Relaxed structures: Fd-3m MgAl2O4(100) on Fm-3m CrN(100)

1 cell of MgAl2O4(100) on 2 of CrN(100), with [01-1] along [01-1]; the film is strained by +4.7% and +1.1% in the plane and −3.3% along its normal. The learned potential PET-MAD placed the film on the substrate, for up to three pairs of terminations. DFT then relaxed up to 6 Å on each side of the interface, with the rest of the substrate held and the rest of the film rigid, and the same atoms of each slab alone.

The strained slab of Fd-3m MgAl2O4(100) alone (18 Al, 9 Mg and 36 O atoms), relaxed in r2SCAN+rVV10:
63
Lattice="0 5.7655 0 -5.9706 0 0 0 0 32" pbc="T T F"
O -0.51 2.874 6.794
O -1.909 5.75 7.313
Al -1.313 4.171 7.406
Mg -0.448 1.346 7.872
O -4.144 4.22 9.042
O -4.31 1.325 9.149
Al -2.955 5.678 9.079
O -1.668 4.048 9.158
O -1.752 1.406 9.349
Al -3.077 2.783 9.397
Mg -5.845 4.121 10.101
O -3.009 0.027 11.044
Al -4.531 1.237 11.123
Al -1.514 1.271 11.163
O -3.082 2.541 11.184
O -0.016 2.527 11.219
O -0.021 5.751 11.19
Mg -3.01 4.201 12.179
O -4.7 1.257 13.026
O -1.319 1.257 13.027
Al -0.024 2.699 13.1
Al -0.024 5.581 13.1
O -4.7 4.14 13.174
O -1.32 4.14 13.173
Mg -3.01 1.257 14.037
O -0.024 2.876 14.988
Al -4.503 4.14 15.05
Al -1.517 4.14 15.049
O -0.024 5.403 14.988
O -3.01 2.877 15.109
O -3.01 5.403 15.11
Mg -0.025 1.257 16.061
O -4.305 4.14 16.925
O -1.714 4.14 16.924
Al -3.01 2.698 16.998
Al -3.01 5.581 16.998
O -4.305 1.257 17.072
O -1.714 1.257 17.072
Mg -0.025 4.14 17.935
Al -4.502 1.257 18.947
Al -1.517 1.257 18.948
O -3.009 2.52 18.887
O -3.01 5.759 18.886
O -0.024 2.52 19.008
O -0.024 5.759 19.008
Mg -3.069 4.146 19.955
O -4.698 1.257 20.838
O -1.321 1.266 20.809
Al -0.004 2.671 20.918
O -1.339 4.049 20.884
Al -0.05 5.568 20.879
O -4.735 4.134 21.024
Mg -2.995 1.415 21.833
Al -1.588 4.081 22.681
O -0.186 5.365 22.698
O -2.865 5.477 22.829
O -0.083 2.854 22.946
O -3.089 3.032 22.988
Al -4.598 4.226 22.978
Mg -0.117 0.975 24.101
Al -3.015 0.173 24.549
O -4.613 5.357 24.647
O -1.648 0.824 25.199
